Relaxed structures from a DFT study of these cases:
- an O vacancy with added N near the interface of amorphous HfO2 on amorphous In3GaZn2O8
- an O vacancy near the interface of amorphous HfO2 on amorphous In3GaZn2O8

They can include metastable forms and reference structures, such as a clean host or a free molecule. Learned potentials proposed many of the starting structures, and made any amorphous part.

A periodic cell (Ga10Hf40In30NO159Zn20, net moment 1 μB), relaxed in r2SCAN:
260
Lattice="11 0 0 0 11 0 0 0 26.6804" pbc="T T T"
O 4.349 5.741 0.328
In 1.726 9.251 0.266
O 5.068 0.008 0.514
Ga 0.84 4.084 0.745
O 3.477 8.26 0.726
O 10.509 5.394 0.912
In 9.625 1.835 0.954
Zn 5.072 1.875 1.084
O 0.404 7.786 1.127
O 7.006 5.297 1.428
Zn 6.905 7.387 1.424
O 7.417 9.657 1.479
O 8.852 7.339 1.58
In 9.614 9.387 1.795
O 0.585 2.614 1.915
O 0.702 10.213 1.904
In 1.881 0.955 1.99
O 1.944 5.053 1.982
In 4.867 9.506 1.959
In 3.661 6.505 2.111
Zn 7.222 0.418 2.282
In 8.885 5.262 2.342
O 3.572 2.16 2.416
Ga 0.734 6.456 2.407
O 9.235 0.405 2.479
O 6.426 2.272 2.514
Zn 5.93 4.117 2.462
O 9.143 3.196 2.763
O 5.388 7.608 2.759
O 3.132 10.411 2.933
Zn 3.031 3.798 3.294
O 2.117 7.34 3.295
O 4.602 5.02 3.47
O 5.788 10.708 3.541
O 10.509 5.92 3.666
In 1.539 9.249 3.705
Zn 4.25 0.859 3.828
O 10.265 9.086 3.888
Zn 7.752 2.438 3.974
In 10.998 3.385 3.982
O 7.889 5.62 4.239
O 0.697 1.274 4.254
In 9.949 0.125 4.514
In 5.775 6.582 4.664
In 9.242 7.374 4.675
O 1.861 3.943 4.79
O 8.011 0.693 4.947
O 7.287 8.1 4.868
In 6.644 9.947 5.324
O 3.505 1.351 5.482
O 9.795 3.661 5.636
O 7.053 3.1 5.684
O 3.844 6.919 5.67
O 1.855 9.302 5.759
Ga 8.088 4.655 5.861
In 1.548 1.167 6.222
In 2.619 5.27 6.211
O 4.749 9.717 6.329
O 6.32 5.52 6.37
O 10.67 0.043 6.513
Ga 3.362 8.474 6.525
O 9.901 7.942 6.554
Ga 4.264 0.421 6.898
Zn 5.501 3.597 6.875
In 7.631 1.43 6.967
Zn 0.326 9.171 6.976
O 7.465 10.355 7.208
O 5.569 1.579 7.418
O 8.828 5.319 7.449
O 3.826 4.242 7.503
O 1.022 5.548 7.46
In 10.593 3.988 7.656
O 2.739 0.309 7.894
O 0.868 2.268 7.911
Ga 9.148 7.06 7.943
O 9.092 2.33 8.075
Zn 6.366 6.074 8.181
O 2.858 8.097 8.264
In 10.329 0.582 8.554
O 6.34 4.088 8.798
O 7.541 7.564 8.752
O 0.51 9.762 8.854
Zn 1.482 6.728 8.968
In 7.035 9.682 9.103
Zn 2.152 1.944 9.343
O 10.426 7.03 9.28
Zn 5.429 1.319 9.43
In 2.651 9.803 9.517
In 4.319 4.471 9.557
O 4.985 10.386 9.602
O 7.3 1.197 9.698
In 8.035 3.368 9.731
O 9.066 10.031 9.726
O 10.072 4.248 9.781
O 5.28 6.436 9.834
O 4.002 2.454 9.893
O 2.657 5.651 10.238
Ga 10.523 8.801 10.25
O 10.46 1.197 10.506
O 2.329 0.463 10.733
O 1.354 8.023 10.704
Ga 9.816 5.912 10.771
In 7.015 7.063 11.018
O 8.027 5.26 11.143
In 3.758 7.207 11.107
In 8.554 0.562 11.247
O 1.676 2.972 11.182
O 6.666 9.104 11.187
O 9.175 7.664 11.329
In 10.633 3.036 11.564
O 3.556 9.169 11.601
Ga 5.163 10.14 11.575
O 8.533 2.688 11.726
Zn 0.783 0.385 11.847
In 3.561 1.929 11.937
O 4.059 4.079 12.124
In 2.042 4.797 12.119
O 10.812 9.698 12.066
O 5.445 0.913 12.24
O 10.885 5.248 12.169
O 5.38 6.787 12.549
In 1.342 8.35 12.786
Zn 8.053 4.163 12.876
O 10.813 1.509 13.138
In 9.131 8.806 13.092
O 8.104 10.732 13.068
O 2.577 6.6 13.2
Ga 5.003 5.118 13.288
O 2.596 0.996 13.567
O 5.211 9.878 13.677
N 6.439 4.051 13.813
O 10.704 7.515 13.873
O 1.224 3.926 13.962
Zn 5.864 8.069 13.99
O 7.717 7.718 14.066
Hf 6.351 0.455 14.233
Zn 3.371 10.37 14.33
O 9.21 4.598 14.392
Hf 10.978 5.597 14.37
Zn 9.747 0.714 14.645
Hf 1.154 2.03 14.687
O 2.227 8.782 14.676
O 4.305 5.324 15.03
O 5.18 1.954 15.119
O 8.054 0.495 15.416
Hf 3.129 7.008 15.357
O 0.449 10.939 15.375
Zn 8.299 6.74 15.56
O 10.396 2.425 15.653
O 4.89 8 15.676
O 1.482 5.923 15.835
Hf 5.769 3.91 15.851
O 2.426 2.345 16.234
O 9.995 5.964 16.247
O 5.835 10.773 16.18
O 3.096 10.708 16.288
Hf 9.24 3.877 16.416
O 6.944 5.47 16.352
O 7.445 2.839 16.458
Hf 1.335 9.745 16.669
Hf 4.306 1.187 16.861
O 7.64 7.956 17.05
Hf 5.809 8.95 17.206
Hf 7.779 0.946 17.345
O 2.496 7.837 17.295
O 4.54 3.423 17.373
O 10.791 8.297 17.378
O 0.143 4.119 17.579
Hf 0.641 6.42 17.655
O 9.474 10.701 17.669
Hf 2.038 3.322 17.91
O 8.638 4.681 18.205
O 5.921 1.289 18.322
O 9.24 2.095 18.261
Hf 7.087 6.038 18.333
Hf 9.038 8.826 18.341
O 5.303 7.401 18.429
O 4.483 9.917 18.527
O 7.218 10.044 18.53
O 1.278 10.681 18.476
O 3.344 1.854 18.684
O 2.178 5.196 18.722
O 0.889 2.157 19.131
Hf 10.482 0.581 19.235
O 5.976 4.806 19.284
Hf 10.057 3.694 19.426
Hf 3.591 8.157 19.359
Hf 5.22 3.001 19.452
O 10.677 5.883 19.506
O 8.339 7.204 19.495
O 1.48 7.73 19.748
O 10.005 9.495 20.007
Hf 5.898 10.713 20.047
Hf 2.492 0.673 20.107
O 6.818 2.451 20.508
Hf 1.525 5.789 20.642
O 4.514 1.05 20.74
O 9.819 1.958 20.714
O 8.708 4.511 20.722
O 3.624 6.594 20.658
O 2.716 9.71 20.739
O 5.087 9.053 20.917
O 0.628 0.192 21.015
O 0.48 4.007 21.046
O 4.273 3.705 21.135
Hf 9.293 6.354 21.138
Hf 0.697 9.079 21.198
O 7.333 10.674 21.396
O 2.293 1.935 21.726
O 0.097 6.988 21.888
Hf 7.498 3.486 21.995
Hf 0.308 2.157 22.088
O 8.032 7.62 22.096
Hf 4.394 5.505 22.218
O 6.41 5.206 22.374
O 2.259 5.644 22.538
Hf 3.905 9.138 22.592
Hf 4.148 2.157 22.654
Hf 8.206 9.534 22.67
O 1.961 8.569 22.828
O 10.221 9.405 22.804
O 4.187 0.037 23.118
O 8.856 5.364 23.081
O 6.19 2.366 23.255
O 8.904 2.612 23.282
O 4.802 7.371 23.277
O 4.036 4.061 23.624
O 0.602 0.678 23.731
O 0.439 3.259 23.821
Hf 7.261 6.589 23.802
Hf 1.351 6.871 23.829
O 7.272 8.651 24.269
O 8.615 10.923 24.26
Hf 9.726 4.21 24.547
O 3.216 1.844 24.563
Hf 7.524 1.709 24.681
Hf 10.508 10.252 24.697
O 6.133 0.192 24.922
O 10.933 5.911 24.908
O 3.747 9.201 24.862
O 5.76 5.792 24.997
O 2.805 6.305 25.055
O 0.584 8.505 25.245
Hf 4.126 0.123 25.263
Hf 1.175 1.897 25.273
O 8.048 3.511 25.496
O 8.407 6.265 25.492
Hf 3.865 4.312 25.596
Hf 4.489 7.382 25.593
Hf 7.281 9.895 26.081
O 10.844 0.57 26.208
O 10.602 3.126 26.203
O 9.288 9.152 26.221
O 5.3 3.143 26.35
O 2.174 3.511 26.286
Zn 6.761 4.687 26.306
Hf 10.031 7.114 26.356
O 2.386 0.312 26.51
O 7.928 0.965 26.645
O 6.044 8.29 26.562

A periodic cell (Ga10Hf40In30NO159Zn20, charge +1), relaxed in r2SCAN:
260
Lattice="11 0 0 0 11 0 0 0 26.6804" pbc="T T T"
O 4.332 5.718 0.327
In 1.724 9.241 0.268
O 5.065 10.989 0.522
Ga 0.838 4.068 0.743
O 3.47 8.242 0.74
O 10.518 5.385 0.909
In 9.631 1.813 0.953
Zn 5.08 1.863 1.066
O 0.402 7.777 1.131
O 6.997 5.285 1.438
Zn 6.916 7.384 1.423
O 7.431 9.63 1.481
O 8.862 7.328 1.596
In 9.641 9.376 1.806
O 0.585 2.597 1.91
O 0.734 10.189 1.935
In 1.89 0.938 2.003
O 1.942 5.02 2.007
In 4.871 9.488 1.968
In 3.672 6.48 2.116
Zn 7.238 0.397 2.259
In 8.889 5.254 2.329
O 3.577 2.153 2.4
Ga 0.746 6.447 2.402
O 9.255 0.389 2.491
O 6.413 2.248 2.526
Zn 5.932 4.098 2.479
O 9.148 3.19 2.761
O 5.398 7.59 2.77
O 3.158 10.402 2.969
Zn 3.031 3.774 3.306
O 2.135 7.307 3.313
O 4.601 5.002 3.493
O 5.827 10.687 3.549
O 10.536 5.888 3.668
Zn 4.309 0.872 3.792
In 1.597 9.222 3.759
O 10.317 9.082 3.909
Zn 7.775 2.389 3.95
In 0.001 3.408 3.957
O 7.926 5.626 4.228
O 0.726 1.3 4.257
In 10.011 0.121 4.536
In 5.812 6.577 4.655
In 9.284 7.37 4.675
O 1.878 3.861 4.846
O 7.324 8.085 4.903
O 8.071 0.679 4.961
In 6.69 9.942 5.33
O 3.578 1.393 5.447
O 7.118 3.079 5.658
O 9.85 3.686 5.656
O 3.91 6.895 5.747
Ga 8.137 4.648 5.835
O 1.929 9.177 5.827
In 1.612 1.38 6.204
In 2.655 5.259 6.19
O 6.353 5.477 6.333
O 4.795 9.717 6.371
O 10.79 0.1 6.544
O 9.963 7.99 6.54
Ga 3.449 8.439 6.621
Zn 5.54 3.572 6.775
Ga 4.309 0.445 6.856
In 7.689 1.437 6.974
Zn 0.384 9.218 6.991
O 7.529 10.364 7.202
O 5.617 1.582 7.423
O 3.848 4.146 7.434
O 8.851 5.379 7.425
O 1.094 5.564 7.488
In 10.611 4.033 7.671
O 2.777 0.418 7.847
Ga 9.187 7.129 7.919
O 0.933 2.361 7.964
O 9.148 2.338 8.09
Zn 6.54 6.072 8.114
O 3.026 8.095 8.439
In 10.428 0.609 8.579
O 6.44 4.06 8.714
O 7.594 7.627 8.736
O 0.625 9.739 8.911
Zn 1.475 6.69 9.006
In 7.101 9.758 9.105
O 10.432 7.045 9.274
Zn 5.457 1.374 9.436
Zn 2.21 2.097 9.407
In 4.457 4.487 9.414
In 2.743 9.992 9.444
O 4.974 10.446 9.59
O 7.335 1.148 9.68
In 8.086 3.362 9.732
O 5.389 6.432 9.71
O 9.163 10.054 9.732
O 10.113 4.265 9.802
O 4.08 2.55 10.005
O 2.834 5.547 10.274
Ga 10.58 8.787 10.268
O 10.521 1.25 10.526
O 2.374 0.58 10.73
In 3.8 7.359 10.685
Ga 9.802 5.928 10.769
O 1.358 7.731 10.771
In 7.042 7.115 11.002
O 8.009 5.287 11.102
O 6.663 9.157 11.135
In 8.604 0.587 11.25
O 1.768 3.043 11.319
O 9.195 7.688 11.332
O 3.501 9.2 11.523
In 10.632 3.062 11.633
Ga 5.148 10.159 11.555
O 8.506 2.719 11.745
Zn 0.849 0.39 11.877
In 3.632 1.935 12.031
O 10.961 9.649 12.047
In 1.988 4.907 12.107
O 5.505 0.909 12.22
O 10.858 5.246 12.175
O 5.352 6.981 12.419
O 4.648 3.882 12.538
Zn 7.738 4.185 12.825
In 1.477 8.272 12.768
O 10.792 1.496 13.127
In 9.233 8.809 13.106
O 8.182 10.72 13.054
O 2.817 6.468 13.247
Ga 4.67 5.605 13.423
N 5.904 4.09 13.493
O 2.53 0.974 13.559
O 5.151 9.923 13.654
O 10.78 7.462 13.833
Zn 5.892 8.171 13.939
O 1.163 3.951 13.963
O 7.731 7.757 14.009
Hf 6.337 0.452 14.234
O 8.991 4.623 14.317
Hf 10.852 5.546 14.376
Zn 3.329 10.386 14.376
Zn 9.69 0.709 14.608
Hf 1.096 2.039 14.698
O 2.225 8.747 14.674
O 5.071 1.881 15.048
O 4.232 5.391 15.233
O 8.037 0.355 15.414
O 0.403 10.975 15.391
Zn 8.175 6.703 15.495
O 10.309 2.477 15.585
Hf 3.076 7.075 15.556
O 4.893 8.039 15.621
Hf 5.671 3.86 15.675
O 1.378 5.964 15.818
O 2.369 2.369 16.232
O 9.873 5.924 16.223
O 5.799 10.784 16.187
O 7.36 2.733 16.273
O 6.93 5.354 16.285
O 3.026 10.711 16.311
Hf 9.073 3.86 16.379
Hf 1.251 9.772 16.703
Hf 4.278 1.187 16.867
O 7.575 7.907 17.028
Hf 5.763 8.942 17.206
Hf 7.724 0.882 17.32
O 4.614 3.351 17.286
O 2.473 7.892 17.349
O 10.732 8.261 17.366
O 0.036 4.107 17.562
Hf 0.504 6.351 17.637
O 9.434 10.659 17.671
Hf 1.921 3.306 17.912
O 9.144 2.065 18.231
O 8.527 4.62 18.193
O 5.889 1.263 18.332
Hf 7.002 6.007 18.282
Hf 8.977 8.782 18.34
O 5.225 7.382 18.384
O 4.444 9.916 18.525
O 7.173 10.009 18.515
O 1.213 10.676 18.489
O 3.291 1.897 18.685
O 2.089 5.189 18.678
O 0.797 2.131 19.11
Hf 10.4 0.552 19.253
O 5.885 4.823 19.282
Hf 5.185 3 19.433
Hf 9.965 3.663 19.413
Hf 3.543 8.16 19.385
O 10.595 5.868 19.493
O 8.253 7.155 19.468
O 1.436 7.726 19.774
O 9.946 9.455 20.005
Hf 5.847 10.701 20.046
Hf 2.439 0.678 20.107
O 6.763 2.455 20.509
Hf 1.466 5.782 20.635
O 3.574 6.556 20.627
O 4.46 1.03 20.731
O 9.746 1.942 20.704
O 8.649 4.497 20.718
O 2.664 9.72 20.744
O 5.028 9.03 20.907
O 0.566 0.184 21.011
O 0.422 3.986 21.016
O 4.233 3.683 21.126
Hf 9.231 6.34 21.132
Hf 0.649 9.066 21.207
O 7.289 10.652 21.386
O 2.241 1.923 21.724
O 0.046 6.965 21.878
Hf 7.453 3.473 22.006
Hf 0.249 2.148 22.086
O 7.987 7.614 22.091
Hf 4.357 5.489 22.196
O 6.372 5.195 22.376
O 2.218 5.628 22.521
Hf 4.112 2.145 22.646
Hf 3.865 9.128 22.602
Hf 8.169 9.526 22.675
O 1.924 8.552 22.826
O 10.183 9.387 22.809
O 4.168 0.025 23.121
O 8.819 5.35 23.08
O 6.157 2.348 23.262
O 8.879 2.597 23.28
O 4.758 7.357 23.268
O 4.005 4.051 23.611
O 0.567 0.668 23.728
O 0.414 3.248 23.812
Hf 7.235 6.577 23.805
Hf 1.33 6.85 23.83
O 7.242 8.638 24.273
O 8.59 10.911 24.27
Hf 9.705 4.197 24.545
O 3.194 1.832 24.558
Hf 7.497 1.7 24.693
Hf 10.486 10.235 24.7
O 6.116 0.178 24.931
O 10.909 5.896 24.902
O 3.721 9.19 24.869
O 5.739 5.782 24.999
O 2.785 6.291 25.053
O 0.569 8.488 25.249
Hf 4.112 0.114 25.265
Hf 1.157 1.883 25.267
O 8.03 3.504 25.497
O 8.388 6.265 25.498
Hf 3.856 4.294 25.586
Hf 4.468 7.369 25.597
Hf 7.269 9.878 26.086
O 10.839 0.546 26.215
O 10.588 3.111 26.199
O 9.277 9.137 26.224
O 5.297 3.12 26.326
O 2.161 3.502 26.275
Zn 6.747 4.684 26.311
Hf 10.023 7.106 26.354
O 2.38 0.303 26.517
O 6.027 8.276 26.572
O 7.912 0.955 26.662

A periodic cell (Ga10Hf40In30NO159Zn20, charge +1), relaxed in r2SCAN:
260
Lattice="11 0 0 0 11 0 0 0 26.6804" pbc="T T T"
O 4.348 5.739 0.333
In 1.725 9.249 0.267
O 5.071 0.006 0.517
Ga 0.84 4.082 0.745
O 3.475 8.259 0.731
O 10.51 5.391 0.913
In 9.629 1.831 0.954
Zn 5.067 1.874 1.082
O 0.402 7.785 1.132
O 7.006 5.297 1.43
Zn 6.908 7.387 1.425
O 7.42 9.649 1.481
O 8.854 7.337 1.589
In 9.619 9.385 1.795
O 0.585 2.611 1.915
O 0.705 10.212 1.91
In 1.884 0.952 1.99
O 1.943 5.049 1.986
In 4.866 9.504 1.963
In 3.661 6.504 2.116
Zn 7.22 0.419 2.259
In 8.885 5.258 2.341
O 3.574 2.158 2.418
Ga 0.734 6.453 2.408
O 9.233 0.403 2.479
O 6.424 2.271 2.514
Zn 5.924 4.115 2.455
O 9.144 3.194 2.769
O 5.392 7.607 2.764
O 3.136 10.41 2.941
Zn 3.03 3.796 3.291
O 2.116 7.332 3.305
O 4.604 5.018 3.476
O 5.797 10.708 3.54
O 10.51 5.912 3.668
In 1.546 9.245 3.708
Zn 4.257 0.86 3.827
O 10.27 9.085 3.893
Zn 7.75 2.424 3.965
In 0.002 3.387 3.976
O 7.892 5.619 4.245
O 0.703 1.276 4.255
In 9.958 0.126 4.509
In 5.781 6.576 4.66
In 9.247 7.374 4.67
O 1.865 3.934 4.796
O 7.29 8.088 4.9
O 8.019 0.691 4.951
In 6.65 9.945 5.319
O 3.523 1.356 5.488
O 9.809 3.659 5.642
O 7.066 3.095 5.685
O 3.857 6.919 5.679
O 1.869 9.305 5.765
Ga 8.11 4.647 5.854
In 1.56 1.174 6.215
In 2.628 5.272 6.196
O 4.761 9.72 6.343
O 6.315 5.497 6.371
O 10.682 0.045 6.513
Ga 3.374 8.475 6.53
O 9.918 7.931 6.553
Ga 4.279 0.426 6.903
Zn 5.516 3.598 6.854
In 7.65 1.427 6.963
Zn 0.333 9.173 6.97
O 7.466 10.359 7.211
O 5.582 1.595 7.427
O 3.838 4.228 7.486
O 8.829 5.312 7.453
O 1.046 5.537 7.473
In 10.605 3.984 7.656
O 2.753 0.319 7.904
O 0.88 2.266 7.916
Ga 9.163 7.053 7.939
O 9.105 2.326 8.078
Zn 6.384 6.071 8.175
O 2.876 8.093 8.274
In 10.349 0.583 8.552
O 6.349 4.087 8.794
O 7.554 7.554 8.752
O 0.52 9.756 8.857
Zn 1.494 6.722 8.975
In 7.045 9.666 9.096
Zn 2.176 1.937 9.335
O 10.434 7.022 9.283
Zn 5.451 1.335 9.435
In 4.33 4.473 9.535
In 2.661 9.805 9.511
O 5.012 10.404 9.601
O 7.314 1.224 9.717
In 8.047 3.373 9.723
O 9.072 10.03 9.726
O 10.076 4.246 9.785
O 5.291 6.434 9.83
O 4.017 2.459 9.904
O 2.674 5.632 10.246
Ga 10.53 8.794 10.243
O 10.472 1.194 10.51
O 2.337 0.462 10.733
O 1.363 8.003 10.705
Ga 9.818 5.904 10.777
In 7.021 7.055 11.017
In 3.762 7.21 11.094
In 8.569 0.552 11.246
O 1.698 2.968 11.191
O 8.024 5.244 11.165
O 6.681 9.101 11.185
O 9.174 7.653 11.325
In 10.652 3.034 11.565
O 3.569 9.174 11.576
Ga 5.178 10.139 11.567
O 8.551 2.69 11.733
Zn 0.794 0.376 11.849
In 3.572 1.919 11.944
In 2.058 4.79 12.133
O 10.819 9.685 12.062
O 5.461 0.915 12.239
O 4.08 4.059 12.171
O 10.892 5.233 12.169
O 5.389 6.796 12.546
In 1.337 8.323 12.784
Zn 8.01 4.111 12.878
O 10.815 1.499 13.135
In 9.134 8.797 13.087
O 8.122 10.736 13.074
O 2.607 6.594 13.189
Ga 4.989 5.156 13.313
O 2.595 0.982 13.564
O 5.209 9.883 13.667
N 6.424 4.059 13.813
O 10.698 7.483 13.86
O 1.218 3.912 13.96
Zn 5.863 8.079 13.99
O 7.716 7.727 14.068
Hf 6.35 0.459 14.23
Zn 3.369 10.355 14.33
O 9.172 4.538 14.372
Hf 10.955 5.566 14.365
Zn 9.735 0.707 14.632
Hf 1.157 2.009 14.69
O 2.213 8.777 14.665
O 5.179 1.965 15.106
O 4.297 5.326 15.051
O 8.046 0.501 15.419
Hf 3.112 7.015 15.367
O 0.438 10.945 15.379
O 10.387 2.434 15.636
Zn 8.291 6.76 15.567
O 4.878 8.006 15.667
O 1.458 5.922 15.815
Hf 5.75 3.91 15.87
O 2.421 2.339 16.234
O 9.966 5.936 16.22
O 5.818 10.78 16.17
O 6.955 5.457 16.341
O 3.083 10.702 16.284
Hf 9.212 3.865 16.436
O 7.42 2.834 16.465
Hf 1.321 9.74 16.677
Hf 4.289 1.182 16.865
O 7.625 7.953 17.053
Hf 5.792 8.955 17.205
Hf 7.766 0.94 17.349
O 2.472 7.835 17.28
O 4.519 3.425 17.377
O 10.768 8.283 17.37
O 0.135 4.121 17.573
Hf 0.631 6.41 17.65
O 9.462 10.703 17.675
Hf 2.032 3.322 17.911
O 9.242 2.111 18.23
O 8.627 4.691 18.211
O 5.908 1.286 18.32
Hf 7.072 6.054 18.333
Hf 9.027 8.826 18.349
O 5.291 7.399 18.42
O 4.471 9.918 18.519
O 7.203 10.043 18.522
O 1.268 10.678 18.473
O 3.337 1.845 18.679
O 2.167 5.2 18.712
O 0.885 2.157 19.126
Hf 10.478 0.583 19.234
O 5.97 4.803 19.267
Hf 10.058 3.698 19.433
Hf 3.587 8.159 19.38
Hf 5.213 2.997 19.46
O 10.667 5.883 19.499
O 8.324 7.203 19.498
O 1.48 7.732 19.747
O 10 9.492 20.004
Hf 5.886 10.707 20.049
Hf 2.485 0.675 20.114
O 6.817 2.454 20.503
Hf 1.52 5.791 20.644
O 4.507 1.05 20.74
O 9.812 1.96 20.701
O 8.704 4.51 20.723
O 3.62 6.582 20.654
O 2.706 9.714 20.742
O 5.068 9.043 20.907
O 0.618 0.193 21.013
O 0.476 4.006 21.041
O 4.27 3.704 21.137
Hf 9.285 6.353 21.146
Hf 0.689 9.079 21.203
O 7.321 10.664 21.391
O 2.285 1.934 21.73
O 0.093 6.986 21.882
Hf 7.494 3.486 21.999
Hf 0.298 2.153 22.093
O 8.027 7.619 22.099
Hf 4.389 5.505 22.227
O 6.406 5.205 22.373
O 2.253 5.643 22.538
Hf 3.897 9.137 22.602
Hf 4.144 2.155 22.66
Hf 8.201 9.534 22.674
O 1.956 8.567 22.829
O 10.216 9.402 22.804
O 4.188 0.035 23.119
O 8.851 5.363 23.082
O 6.189 2.363 23.254
O 8.907 2.608 23.276
O 4.798 7.371 23.275
O 4.032 4.057 23.627
O 0.596 0.677 23.73
O 0.44 3.257 23.82
Hf 7.257 6.588 23.805
Hf 1.349 6.868 23.836
O 7.267 8.65 24.27
O 8.613 10.921 24.262
Hf 9.727 4.205 24.546
O 3.215 1.839 24.564
Hf 7.522 1.706 24.683
Hf 10.507 10.249 24.699
O 6.132 0.191 24.924
O 10.928 5.908 24.908
O 3.743 9.198 24.863
O 5.754 5.79 24.998
O 2.803 6.303 25.057
O 0.583 8.501 25.247
Hf 4.126 0.12 25.267
Hf 1.175 1.893 25.274
O 8.047 3.51 25.491
O 8.402 6.267 25.496
Hf 3.866 4.311 25.601
Hf 4.486 7.38 25.599
Hf 7.28 9.891 26.081
O 10.846 0.565 26.21
O 10.602 3.123 26.201
O 9.287 9.148 26.222
O 2.174 3.507 26.287
Zn 6.765 4.688 26.305
O 5.301 3.142 26.351
Hf 10.029 7.111 26.358
O 2.387 0.31 26.514
O 6.042 8.288 26.565
O 7.926 0.963 26.651
